Relaxed structures: P42/n Nb3Si(110) on Pm-3m ScAl3(110)

2 cells of Nb3Si(110) on 6 of ScAl3(110), with [001] along [1-12]; the film is strained by −2.1% and −3.8% in the plane and +2.4% along its normal. The learned potential PET-MAD placed the film on the substrate, for up to three pairs of terminations. DFT then relaxed up to 6 Å on each side of the interface, with the rest of the substrate held and the rest of the film rigid, and the same atoms of each slab alone.

The interface (72 Al, 96 Nb, 24 Sc and 32 Si atoms), relaxed in r2SCAN+rVV10:
224
Lattice="8.1589 5.7692 0 -8.1589 11.5384 0 0 0 38.4" pbc="T T F"
Sc -0.003 0.005 6.738
Sc -4.082 5.774 6.738
Sc -0.003 5.774 6.738
Sc 4.077 5.774 6.738
Sc -4.082 11.544 6.738
Sc -0.003 11.544 6.738
Al 0 2.89 6.771
Al 4.08 2.89 6.771
Al -4.079 8.659 6.771
Al 0 8.659 6.771
Al 4.08 8.659 6.771
Al 0 14.428 6.771
Al 2.04 1.46 8.146
Al -2.039 4.316 8.145
Al 2.04 4.316 8.145
Al -2.04 7.229 8.146
Al 2.04 7.229 8.146
Al 6.119 7.229 8.146
Al -6.119 10.086 8.145
Al -2.039 10.086 8.145
Al 2.04 10.085 8.145
Al -2.04 12.998 8.146
Al 2.04 12.998 8.146
Al -2.039 15.855 8.145
Al -0.001 0.001 9.633
Al -4.08 5.77 9.633
Al -0.001 5.77 9.633
Al 4.079 5.77 9.633
Al -4.08 11.54 9.633
Al -0.001 11.54 9.633
Sc -0.001 2.886 9.704
Sc 4.079 2.886 9.704
Sc -4.08 8.655 9.704
Sc -0.001 8.655 9.704
Sc 4.079 8.655 9.704
Sc -0.001 14.424 9.704
Al -2.039 4.336 11.083
Al 2.041 4.336 11.083
Al 6.12 4.336 11.083
Al -2.039 7.205 11.085
Al 2.04 7.205 11.085
Al 6.119 7.205 11.085
Al -6.118 10.105 11.083
Al -2.039 10.105 11.083
Al 2.041 10.105 11.083
Al -6.119 12.974 11.085
Al -2.039 12.974 11.085
Al 2.04 12.974 11.085
Sc 0.003 0.025 12.542
Al -4.078 8.649 12.536
Sc -4.068 11.549 12.522
Sc -0.017 11.515 12.487
Al 0.01 14.419 12.477
Al 0.018 2.918 12.62
Al 4.068 2.913 12.551
Sc -4.072 5.762 12.555
Sc 0.022 5.774 12.624
Sc 4.088 5.78 12.611
Al 0 8.627 12.572
Al 4.103 8.655 12.617
Al -6.101 10.119 13.902
Al 2.011 12.934 13.912
Al -2.033 12.956 13.919
Al -1.994 15.885 13.945
Al 2.058 1.471 13.968
Al -2.024 4.326 14.028
Al 2.095 7.251 14.01
Al -2.07 10.069 13.976
Al 2.034 10.087 13.981
Al -2.075 7.177 14.056
Al 6.152 7.225 14.121
Al 2.061 4.421 14.171
Sc 0.069 14.379 15.221
Al -0.064 11.475 15.349
Sc -4.218 8.628 15.384
Sc -0.018 8.617 15.409
Al -8.129 11.528 15.426
Sc -4.019 14.454 15.365
Al -4.005 11.517 15.5
Al 3.934 11.606 15.472
Sc 0.082 2.914 15.576
Sc 4.144 8.733 15.607
Al 4.281 5.805 15.804
Al 0.103 5.773 16.1
Al -6.136 10.026 16.646
Al -5.944 12.758 16.622
Al -1.764 15.634 16.612
Al -2.116 4.627 16.725
Al 2.13 7.306 16.71
Al -1.907 12.861 16.664
Al -2.168 10.082 16.81
Al 1.818 10.321 16.789
Al -2.243 7.443 16.867
Al 1.677 12.883 16.861
Al 2.425 4.344 17.336
Al 6.397 7.219 17.288
Nb 3.811 11.839 18.337
Nb 0.176 16.815 18.252
Nb -3.857 13.745 18.409
Nb -0.116 3.969 18.714
Nb 3.974 6.774 18.712
Nb -0.309 9.097 18.652
Nb 5.245 4.688 18.796
Nb -4.834 11.172 18.763
Nb -0.679 14.106 18.772
Nb 1.256 1.922 18.896
Nb 2.513 8.972 18.883
Nb -1.52 6.109 18.974
Nb 1.078 6.524 18.983
Nb -5.998 8.576 18.967
Nb 5.16 9.355 18.96
Nb -1.893 11.461 19.047
Nb -3.074 8.725 19.573
Nb 1.014 11.646 19.686
Nb 6.803 7.132 20.045
Nb 2.709 4.239 20.087
Si -0.982 16.174 20.563
Si 3.186 10.597 20.681
Si -5.055 13.29 20.663
Si -0.97 7.748 20.815
Si -1.392 3.765 21.031
Si 2.685 6.64 21.049
Si -5.042 9.675 21.046
Si -0.967 12.581 21.096
Nb -6.874 11.557 21.203
Nb -2.781 14.457 21.214
Nb -2.78 5.945 21.328
Nb 1.315 8.842 21.324
Nb 0.378 5.612 21.54
Nb 4.46 8.479 21.522
Nb -3.42 11.534 21.479
Nb 0.665 14.424 21.498
Nb 3 12.98 21.639
Nb 0.863 2.78 21.74
Nb 4.957 5.667 21.714
Nb -1.065 10.123 21.721
Nb -3.297 8.804 23.031
Nb 2.865 4.539 23.141
Nb 6.939 7.413 23.14
Nb 0.79 11.706 23.081
Nb -4.819 13.311 23.321
Nb -0.735 16.194 23.286
Nb -0.876 7.422 23.413
Nb 3.202 10.305 23.369
Nb -5.771 10.05 23.515
Nb -1.694 12.938 23.54
Nb -1.566 4.375 23.553
Nb 2.514 7.27 23.562
Si -3.223 6.368 23.773
Si 0.856 9.253 23.773
Si -7.1 12.275 23.774
Si -3.021 15.16 23.774
Si 0.686 5.595 24.147
Si 4.766 8.479 24.147
Si -3.588 11.232 24.149
Si 0.491 14.117 24.149
Nb 0.942 3.095 24.789
Nb 5.021 5.979 24.789
Nb -1.32 10.153 24.792
Nb 2.759 13.037 24.792
Nb -0.318 0.55 26.036
Nb 3.761 3.435 26.036
Nb -2.578 7.605 26.033
Nb 0.445 7.801 25.963
Nb 1.502 10.489 26.033
Nb 4.525 10.685 25.963
Nb -5.591 12.189 25.962
Nb -1.511 15.074 25.962
Nb -1.799 2.644 26.207
Nb 2.28 5.528 26.207
Nb -4.058 9.701 26.205
Nb 0.022 12.586 26.205
Nb -0.739 5.33 26.278
Nb 3.341 8.214 26.278
Nb -2.866 12.483 26.279
Nb 1.214 15.368 26.279
Nb 1.034 2.989 27.385
Nb 5.113 5.873 27.385
Nb -1.25 10.028 27.386
Nb 2.83 12.913 27.386
Si -0.967 7.519 28.106
Si 3.113 10.404 28.106
Si -4.851 13.425 28.106
Si -0.771 16.31 28.106
Si -1.135 3.894 28.451
Si 2.945 6.779 28.451
Si -5.459 9.492 28.45
Si -1.38 12.376 28.45
Nb -2.803 5.817 28.68
Nb 1.277 8.702 28.68
Nb -6.715 11.708 28.683
Nb -2.636 14.593 28.683
Nb -0.98 1.434 28.994
Nb 3.1 4.319 28.994
Nb 0.603 5.69 28.98
Nb -3.192 8.525 28.991
Nb 4.682 8.575 28.98
Nb -3.651 11.335 28.987
Nb 0.888 11.409 28.991
Nb 0.429 14.22 28.987
Nb 0.767 3.069 30.325
Nb 4.846 5.953 30.325
Nb -1.232 10.307 30.327
Nb 2.847 13.191 30.327
Nb -0.902 7.382 30.762
Nb 3.177 10.266 30.762
Nb -4.744 13.319 30.766
Nb -0.664 16.203 30.766
Nb -1.805 4.21 30.95
Nb 2.274 7.095 30.95
Nb -5.53 10.229 30.952
Nb -1.451 13.113 30.952
Si -3.222 6.357 31.284
Si 0.857 9.242 31.284
Si -7.085 12.281 31.283
Si -3.005 15.166 31.283
Nb 2.695 4.381 31.738
Si 0.361 5.379 31.703
Nb 6.774 7.266 31.738
Si 4.441 8.264 31.703
Nb -3.115 8.93 31.732
Si -3.273 11.463 31.707
Nb 0.965 11.815 31.732
Si 0.806 14.347 31.707

The strained slab of P42/n Nb3Si(110) alone (96 Nb and 32 Si atoms), relaxed in r2SCAN+rVV10:
128
Lattice="8.1589 5.7692 0 -8.1589 11.5384 0 0 0 26.88" pbc="T T F"
Nb -3.596 13.619 6.929
Nb 0.526 16.456 6.949
Nb 1.532 1.883 6.994
Nb 0.151 3.943 7.004
Nb 5.623 4.757 6.985
Nb -4.51 6.393 6.97
Nb 4.226 6.825 7.005
Nb -0.439 9.286 6.97
Nb -1.425 6.107 7.08
Nb 1.076 6.889 7.133
Nb -5.913 8.39 7.108
Nb 2.656 8.992 7.08
Nb 5.16 9.767 7.132
Nb -1.841 11.285 7.121
Nb -4.824 11.257 7.172
Nb -0.742 14.122 7.174
Nb 2.874 4.384 7.986
Nb 6.948 7.263 7.983
Nb -3.113 8.758 7.976
Nb 0.969 11.641 7.98
Si -0.927 7.755 8.978
Si 3.154 10.637 8.979
Si -5.038 13.519 9.008
Si -0.956 16.398 9.004
Si -1.335 3.836 9.131
Si 2.744 6.723 9.133
Si -5.168 9.691 9.238
Si -1.082 12.571 9.251
Nb -2.747 5.994 9.508
Nb 1.332 8.88 9.507
Nb -6.835 11.721 9.487
Nb -2.752 14.6 9.484
Nb 0.443 5.672 9.642
Nb 4.524 8.556 9.644
Nb -3.486 11.577 9.628
Nb 0.596 14.459 9.631
Nb 0.907 2.903 9.932
Nb 4.989 5.785 9.926
Nb -1.099 10.143 9.968
Nb 2.983 13.03 9.961
Nb 2.891 4.549 11.254
Nb 6.97 7.432 11.257
Nb -3.295 8.837 11.273
Nb 0.786 11.721 11.275
Nb -0.849 7.436 11.592
Nb 3.231 10.321 11.592
Nb -4.773 13.329 11.604
Nb -0.693 16.213 11.601
Nb -1.535 4.405 11.692
Nb 2.544 7.291 11.693
Nb -5.76 10.076 11.718
Nb -1.68 12.961 11.723
Si -3.199 6.389 11.97
Si 0.88 9.274 11.97
Si -7.076 12.296 11.972
Si -2.996 15.181 11.972
Si 0.711 5.616 12.345
Si 4.79 8.5 12.345
Si -3.564 11.254 12.346
Si 0.516 14.138 12.346
Nb 0.966 3.116 12.987
Nb 5.045 6.001 12.987
Nb -1.296 10.174 12.99
Nb 2.783 13.059 12.99
Nb -0.294 0.572 14.234
Nb 3.785 3.456 14.234
Nb -2.553 7.626 14.231
Nb 0.47 7.822 14.161
Nb 1.526 10.51 14.231
Nb 4.549 10.707 14.161
Nb -5.567 12.21 14.16
Nb -1.487 15.095 14.16
Nb -1.775 2.665 14.404
Nb 2.305 5.549 14.404
Nb -4.034 9.722 14.402
Nb 0.046 12.607 14.402
Nb -0.715 5.351 14.475
Nb 3.365 8.236 14.475
Nb -2.841 12.504 14.477
Nb 1.238 15.389 14.477
Nb 1.058 3.01 15.582
Nb 5.138 5.894 15.582
Nb -1.225 10.049 15.583
Nb 2.854 12.934 15.583
Si -0.942 7.541 16.303
Si 3.137 10.425 16.303
Si -4.826 13.446 16.304
Si -0.747 16.331 16.304
Si -1.111 3.915 16.648
Si 2.969 6.8 16.648
Si -5.435 9.513 16.648
Si -1.355 12.398 16.648
Nb -2.778 5.838 16.878
Nb 1.301 8.723 16.878
Nb -6.691 11.729 16.881
Nb -2.612 14.614 16.881
Nb -0.956 1.455 17.191
Nb 3.124 4.34 17.191
Nb 0.627 5.711 17.178
Nb -3.168 8.546 17.188
Nb 4.706 8.596 17.178
Nb -3.627 11.357 17.184
Nb 0.912 11.43 17.188
Nb 0.453 14.241 17.184
Nb 0.791 3.09 18.523
Nb 4.87 5.974 18.523
Nb -1.208 10.328 18.525
Nb 2.871 13.213 18.525
Nb -0.878 7.403 18.959
Nb 3.201 10.287 18.959
Nb -4.72 13.34 18.963
Nb -0.64 16.224 18.963
Nb -1.781 4.231 19.148
Nb 2.299 7.116 19.148
Nb -5.506 10.25 19.15
Nb -1.427 13.134 19.15
Si -3.198 6.378 19.481
Si 0.882 9.263 19.481
Si -7.061 12.303 19.481
Si -2.981 15.187 19.481
Nb 2.719 4.402 19.935
Si 0.385 5.4 19.9
Nb 6.799 7.287 19.935
Si 4.465 8.285 19.9
Nb -3.091 8.951 19.93
Si -3.249 11.484 19.905
Nb 0.989 11.836 19.93
Si 0.831 14.368 19.905

The interface (72 Al, 96 Nb, 24 Sc and 32 Si atoms), relaxed in r2SCAN+rVV10:
224
Lattice="8.1589 5.7692 0 -8.1589 11.5384 0 0 0 38.4" pbc="T T F"
Sc -0.003 0.005 6.778
Al 0 2.89 6.812
Al 4.08 2.89 6.812
Sc -4.082 5.774 6.778
Sc -0.003 5.774 6.778
Sc 4.077 5.774 6.778
Al -4.079 8.659 6.812
Al 0 8.659 6.812
Al 4.08 8.659 6.812
Sc -4.082 11.544 6.778
Sc -0.003 11.544 6.778
Al 0 14.428 6.812
Al 2.04 1.46 8.186
Al -2.039 4.316 8.185
Al 2.04 4.316 8.185
Al -2.04 7.229 8.186
Al 2.04 7.229 8.186
Al 6.119 7.229 8.186
Al -6.119 10.086 8.185
Al -2.039 10.086 8.185
Al 2.04 10.085 8.185
Al -2.04 12.998 8.186
Al 2.04 12.998 8.186
Al -2.039 15.855 8.185
Al -0.001 0.001 9.674
Sc -0.001 2.886 9.744
Sc 4.079 2.886 9.744
Al -4.08 5.77 9.674
Al -0.001 5.77 9.674
Al 4.079 5.77 9.674
Sc -4.08 8.655 9.744
Sc -0.001 8.655 9.744
Sc 4.079 8.655 9.744
Al -4.08 11.54 9.674
Al -0.001 11.54 9.674
Sc -0.001 14.424 9.744
Al -2.039 4.336 11.123
Al 2.041 4.336 11.123
Al 6.12 4.336 11.123
Al -2.039 7.205 11.125
Al 2.04 7.205 11.125
Al 6.119 7.205 11.125
Al -6.118 10.105 11.123
Al -2.039 10.105 11.123
Al 2.041 10.105 11.123
Al -6.119 12.974 11.125
Al -2.039 12.974 11.125
Al 2.04 12.974 11.125
Al 0.016 2.884 12.533
Sc -0.005 5.777 12.546
Sc 4.094 5.772 12.562
Al -4.081 8.649 12.624
Al -0.02 8.664 12.62
Al 4.069 8.671 12.579
Sc -8.151 11.534 12.598
Sc -4.082 11.533 12.617
Sc -0.006 11.543 12.62
Sc 4.066 11.546 12.629
Al -4.066 14.42 12.586
Al -0.007 14.42 12.614
Al -2.034 4.3 13.916
Al 2.039 7.274 13.898
Al 2.071 4.364 13.979
Al 6.127 7.216 13.975
Al -6.098 12.974 14.009
Al -2.043 15.858 14.016
Al -2.059 7.171 14.11
Al -6.136 10.107 14.093
Al -2.052 10.096 14.078
Al 2.003 10.114 14.092
Al -2.059 12.965 14.08
Al 2.026 13.008 14.069
Sc 0.079 2.862 15.296
Al 0.055 5.752 15.426
Al 4.185 5.793 15.442
Sc 4.059 2.879 15.457
Al 8.126 5.768 15.54
Sc -4.08 8.675 15.52
Sc 4.072 8.69 15.468
Sc -0.073 14.447 15.512
Sc -0.051 8.609 15.558
Al -4.137 11.566 15.553
Al -0.008 11.561 15.554
Al 4.013 11.526 15.683
Al -1.822 4.328 16.504
Al 2.133 7.013 16.468
Al 2.028 4.344 16.821
Al 6.181 7.374 16.826
Al 1.906 1.499 16.943
Al 5.998 4.356 16.925
Al -2.055 10.278 16.902
Al 2.016 13.152 16.897
Al -2.073 7.005 17.113
Al 1.906 9.952 17.075
Al -6.202 10.126 17.195
Al -2.156 13.129 17.214
Nb 4.186 6.024 18.297
Nb 7.813 5.861 18.43
Nb -4.252 11.746 18.397
Nb 0.1 11.824 18.355
Nb 0.12 3.162 18.596
Nb 3.538 11.606 18.626
Nb -0.162 14.611 18.614
Nb 3.651 2.98 18.714
Nb -3.915 8.957 18.656
Nb -0.627 8.73 18.843
Nb 1.733 7.52 18.913
Nb -2.326 4.514 18.967
Si 1.978 4.931 19.235
Si 6.087 7.709 19.284
Si -2.073 10.749 19.336
Si 2.013 13.474 19.374
Si 1.742 1.342 19.485
Si 5.811 4.316 19.464
Si -2.537 7.03 19.579
Si 1.528 10.019 19.563
Nb 3.821 8.775 20.042
Nb -0.249 5.921 20.091
Nb -6.241 10.282 20.052
Nb -2.201 13.243 20.074
Nb 1.426 3.494 21.303
Nb 5.489 6.356 21.33
Nb -4.539 7.971 21.342
Nb -0.449 10.87 21.323
Nb 0.188 1.041 21.546
Nb -1.571 3.338 21.488
Nb 2.521 6.242 21.464
Nb -3.461 10.723 21.468
Nb 0.616 13.629 21.491
Nb 4.299 3.902 21.566
Nb -2.99 5.483 21.629
Nb -1.795 8.317 21.629
Nb 1.073 8.404 21.602
Nb 2.308 11.235 21.628
Nb -4.891 12.806 21.563
Nb -0.83 15.688 21.571
Nb -0.202 5.784 22.811
Nb 3.856 8.67 22.796
Nb -6.132 10.254 22.797
Nb -2.046 13.15 22.808
Si 0.049 3.279 23.469
Si 4.118 6.17 23.477
Si -3.857 9.191 23.491
Si 0.223 12.068 23.488
Si -0.334 8.139 23.837
Si 3.745 11.023 23.837
Si -4.21 14.044 23.84
Si -0.131 16.928 23.84
Nb 2.284 4.481 24.039
Nb 6.363 7.365 24.039
Nb -1.65 10.356 24.041
Nb 2.429 13.241 24.041
Nb 1.598 1.45 24.247
Nb 5.678 4.335 24.247
Nb -2.633 7.112 24.249
Nb 1.447 9.997 24.249
Nb -2.147 4.324 24.479
Nb 1.932 7.209 24.479
Nb -4.099 11.598 24.48
Nb -0.02 14.483 24.48
Nb -0.188 6.068 25.897
Nb 3.891 8.952 25.897
Nb -6.397 10.332 25.902
Nb -2.317 13.217 25.902
Nb 0.297 3.277 26.12
Nb 4.376 6.162 26.12
Nb -3.937 8.939 26.125
Nb 0.142 11.824 26.125
Nb 3.394 2.921 26.334
Nb 7.474 5.805 26.334
Nb -0.54 8.79 26.335
Nb 3.54 11.675 26.335
Si 2.078 5.135 26.537
Si 6.157 8.02 26.537
Si -2.204 10.766 26.535
Si 1.875 13.651 26.535
Si 1.51 1.207 26.911
Si 5.59 4.092 26.911
Si -2.374 7.108 26.91
Si 1.706 9.993 26.91
Nb -2.12 4.609 27.533
Nb 1.959 7.493 27.533
Nb -4.38 11.668 27.537
Nb -0.301 14.553 27.537
Nb -0.515 2.172 28.698
Nb 3.564 5.056 28.698
Nb -2.615 9.338 28.697
Nb 1.464 12.223 28.697
Nb 0.681 4.919 28.784
Nb 4.76 7.803 28.784
Nb -5.606 9.125 28.784
Nb -1.526 12.01 28.784
Nb -0.76 7.061 28.988
Nb 3.319 9.945 28.988
Nb -7.144 11.203 28.99
Nb -3.064 14.087 28.99
Nb 2.232 2.42 29.065
Nb 6.311 5.304 29.065
Nb -3.765 6.83 29.064
Nb 0.314 9.715 29.064
Nb -2.053 4.464 30.252
Nb 2.026 7.348 30.252
Nb -4.258 11.555 30.252
Nb -0.178 14.44 30.252
Si 0.249 3.37 30.855
Si 4.329 6.254 30.855
Si -3.998 9.017 30.855
Si 0.081 11.902 30.855
Nb 2.442 4.579 31.265
Nb 6.522 7.464 31.265
Nb -1.789 10.238 31.264
Nb 2.29 13.123 31.264
Si -0.125 8.283 31.421
Si 3.955 11.168 31.421
Si -4.431 13.893 31.426
Si -0.352 16.778 31.426
Nb 1.471 1.237 31.452
Nb 5.551 4.122 31.452
Nb -2.396 7.15 31.454
Nb 1.683 10.035 31.454
Nb 0.033 5.763 31.701
Nb 4.112 8.647 31.701
Nb -6.187 10.019 31.697
Nb -2.108 12.904 31.697

The strained slab of P42/n Nb3Si(110) alone (96 Nb and 32 Si atoms), relaxed in r2SCAN+rVV10:
128
Lattice="8.1589 5.7692 0 -8.1589 11.5384 0 0 0 26.88" pbc="T T F"
Nb -2.397 4.633 6.964
Nb 1.682 7.517 6.965
Nb -4.299 11.941 6.966
Nb -0.22 14.826 6.966
Si 1.787 5.005 7.148
Si 5.867 7.889 7.148
Nb -0.001 3.243 7.191
Nb 4.079 6.128 7.191
Nb -3.789 9.219 7.191
Si -1.966 11.004 7.152
Nb 0.29 12.104 7.191
Si 2.113 13.888 7.152
Nb 3.497 3.113 7.377
Nb 7.577 5.998 7.378
Nb -0.753 8.761 7.375
Nb 3.327 11.646 7.374
Si 1.653 1.399 7.711
Si 5.732 4.284 7.711
Si -2.602 7.045 7.71
Si 1.478 9.93 7.709
Nb -0.314 5.966 8.355
Nb 3.765 8.85 8.355
Nb -6.25 10.421 8.356
Nb -2.171 13.305 8.356
Nb -1.621 3.348 9.616
Nb 1.384 3.601 9.554
Nb 2.459 6.233 9.616
Nb 5.464 6.485 9.554
Nb -4.588 8.03 9.557
Nb -3.348 10.78 9.619
Nb -0.508 10.915 9.556
Nb 0.731 13.665 9.619
Nb -3.053 5.508 9.835
Nb 1.027 8.393 9.835
Nb -4.906 12.852 9.838
Nb -0.827 15.737 9.838
Nb 0.265 1.088 9.902
Nb 4.344 3.973 9.902
Nb -1.845 8.25 9.901
Nb 2.234 11.135 9.901
Nb -0.243 5.809 11.086
Nb 3.837 8.693 11.086
Nb -6.124 10.3 11.086
Nb -2.045 13.185 11.086
Si 0 3.305 11.686
Si 4.079 6.189 11.686
Si -3.85 9.236 11.689
Si 0.229 12.12 11.689
Si -0.351 8.17 12.09
Si 3.728 11.054 12.09
Si -4.227 14.075 12.093
Si -0.147 16.959 12.093
Nb 2.267 4.512 12.291
Nb 6.346 7.396 12.291
Nb -1.667 10.387 12.294
Nb 2.412 13.272 12.294
Nb 1.581 1.481 12.499
Nb 5.661 4.366 12.499
Nb -2.65 7.143 12.501
Nb 1.43 10.028 12.501
Nb -2.164 4.355 12.731
Nb 1.915 7.24 12.731
Nb -4.116 11.629 12.732
Nb -0.036 14.514 12.732
Nb -0.205 6.099 14.15
Nb 3.874 8.983 14.15
Nb -6.414 10.363 14.154
Nb -2.334 13.248 14.154
Nb 0.28 3.308 14.372
Nb 4.359 6.193 14.372
Nb -3.954 8.97 14.377
Nb 0.125 11.855 14.377
Nb 3.377 2.952 14.586
Nb 7.457 5.836 14.586
Nb -0.556 8.821 14.587
Nb 3.523 11.706 14.587
Si 2.061 5.166 14.789
Si 6.141 8.051 14.789
Si -2.221 10.797 14.787
Si 1.858 13.682 14.787
Si 1.494 1.238 15.163
Si 5.573 4.123 15.163
Si -2.391 7.139 15.162
Si 1.689 10.024 15.162
Nb -2.137 4.64 15.785
Nb 1.942 7.524 15.785
Nb -4.397 11.699 15.79
Nb -0.318 14.584 15.79
Nb -0.532 2.203 16.95
Nb 3.547 5.088 16.95
Nb -2.632 9.369 16.949
Nb 1.448 12.254 16.949
Nb 0.664 4.95 17.036
Nb 4.743 7.834 17.036
Nb -5.623 9.156 17.037
Nb -1.543 12.041 17.037
Nb -0.777 7.092 17.24
Nb 3.302 9.976 17.24
Nb -7.161 11.234 17.242
Nb -3.081 14.118 17.242
Nb 2.215 2.451 17.317
Nb 6.295 5.335 17.317
Nb -3.782 6.861 17.316
Nb 0.297 9.746 17.316
Nb -2.07 4.495 18.504
Nb 2.009 7.38 18.504
Nb -4.274 11.586 18.504
Nb -0.195 14.471 18.504
Si 0.232 3.401 19.108
Si 4.312 6.285 19.108
Si -4.015 9.048 19.107
Si 0.064 11.933 19.107
Nb 2.425 4.61 19.517
Nb 6.505 7.495 19.517
Nb -1.806 10.269 19.516
Nb 2.273 13.154 19.516
Nb 1.454 1.268 19.704
Nb 5.534 4.153 19.704
Nb -2.413 7.181 19.706
Si -0.141 8.315 19.673
Nb 1.666 10.066 19.706
Si 3.938 11.199 19.673
Si -4.448 13.924 19.678
Si -0.369 16.809 19.678
Nb -6.204 10.05 19.949
Nb -2.125 12.935 19.949
Nb 0.016 5.794 19.953
Nb 4.095 8.678 19.953
